Relaxed crystal structures

V2Si (Pnma), relaxed in r2SCAN:
{"group": "Pnma", "cell": {"a": 6.313, "b": 3.231, "c": 7.825}, "sites": [["V", "4c", 0.0537, 0.25, 0.1751], ["V", "4c", 0.1315, 0.25, 0.5657], ["Si", "4c", 0.2409, 0.25, 0.864]]}

Cr2Si (I4/mcm), no spin, relaxed in r2SCAN:
{"group": "I4/mcm", "cell": {"a": 5.497, "c": 4.665}, "sites": [["Cr", "8h", 0.1449, 0.6449, 0], ["Si", "4a", 0, 0, 0.25]]}

V2Si (Pnma), relaxed in PBEsol:
{"group": "Pnma", "cell": {"a": 6.297, "b": 3.18, "c": 7.762}, "sites": [["V", "4c", 0.0535, 0.25, 0.1703], ["V", "4c", 0.1299, 0.25, 0.5648], ["Si", "4c", 0.2414, 0.25, 0.8616]]}
